Relaxed point defects in PtTi15O32 (C2)

Each is one defect in a periodic cell, named by the atoms that it adds and removes. Nearby atoms may have rearranged, and its site needn't be the most stable one. Unless it was free, the lattice is the bulk crystal's, which may come from another functional.

One O vacancy (O63Pt2Ti30), relaxed in r2SCAN:
95
Lattice="-9.0813 0 0.0065 0.0156 0 -9.8301 0 -11.0379 0" pbc="T T T"
Ti -2.328 -1.855 -9.783
Pt -4.364 -4.9 -9.685
O -7.864 -8.883 -8.978
O -3.324 -8.849 -9.033
O -8.046 -6.142 -8.99
O -7.849 -3.408 -9
O -8.032 -0.643 -8.962
O -3.51 -0.621 -9.004
O -3.277 -3.389 -8.946
O -5.583 -10.356 -8.218
O -1.076 -10.342 -8.162
O -5.791 -7.603 -8.193
O -1.274 -7.554 -8.243
O -1.063 -4.858 -8.22
O -5.775 -2.091 -8.215
O -1.246 -2.085 -8.193
O -5.565 -4.884 -8.098
Ti -6.847 -9.234 -7.396
Ti -2.318 -9.187 -7.37
Ti -0.008 -6.436 -7.383
Ti -6.819 -3.69 -7.378
Ti -2.31 -3.75 -7.366
Ti -4.555 -0.952 -7.39
Ti -0.016 -0.966 -7.361
Ti -4.708 -6.439 -7.226
O -3.52 -10.352 -6.557
O -3.321 -7.57 -6.579
O -7.857 -2.086 -6.556
O -8.06 -10.36 -6.537
O -7.88 -7.596 -6.531
O -3.522 -4.88 -6.505
O -8.059 -4.834 -6.549
O -3.337 -2.085 -6.532
O -5.792 -8.907 -5.753
O -1.256 -8.885 -5.761
O -1.055 -6.131 -5.767
O -5.596 -0.625 -5.767
O -1.062 -0.617 -5.751
O -5.642 -6.159 -5.697
O -5.783 -3.389 -5.736
O -1.247 -3.372 -5.741
Ti -4.608 -10.073 -4.953
Ti -2.281 -7.256 -4.953
Ti -0.037 -10.05 -4.949
Ti -6.912 -7.35 -4.869
Ti -4.558 -4.498 -4.867
Ti -0.013 -4.494 -4.923
Ti -6.826 -1.777 -4.909
Ti -2.297 -1.771 -4.93
O -7.876 -8.904 -4.091
O -3.347 -8.903 -4.13
O -8.061 -6.141 -4.083
O -3.523 -6.15 -4.086
O -7.874 -3.363 -4.114
O -3.329 -3.381 -4.07
O -8.063 -0.621 -4.107
O -3.515 -0.63 -4.084
O -5.6 -10.359 -3.309
O -1.066 -10.363 -3.328
O -5.793 -7.601 -3.277
O -1.256 -7.593 -3.325
O -5.572 -4.85 -3.261
O -1.047 -4.841 -3.303
O -5.784 -2.062 -3.324
O -1.259 -2.085 -3.303
Ti -2.35 -9.246 -2.581
Ti -4.547 -6.465 -2.47
Ti -0.037 -6.443 -2.475
Ti -4.541 -0.953 -2.462
Ti -0.033 -0.959 -2.516
Ti -6.812 -9.226 -2.448
Ti -6.825 -3.685 -2.432
Ti -2.29 -3.721 -2.431
O -8.043 -10.378 -1.684
O -7.92 -2.067 -1.655
O -3.514 -10.357 -1.648
O -7.862 -7.597 -1.63
O -3.304 -7.632 -1.649
O -8.06 -4.851 -1.622
O -3.43 -4.913 -1.615
O -3.332 -2.102 -1.619
O -1.189 -8.9 -0.916
O -5.876 -3.273 -0.932
O -1.101 -0.644 -0.861
O -5.8 -8.934 -0.831
O -5.544 -6.236 -0.782
O -1.04 -6.154 -0.846
O -1.245 -3.396 -0.832
O -5.583 -0.604 -0.849
Ti -2.094 -7.543 -0.144
Ti -6.741 -1.879 -0.088
Pt -0.01 -10.251 -0.004
Ti -4.572 -10.062 -0.005
Ti -6.891 -7.338 0.004
Ti -0.013 -4.541 -0.011
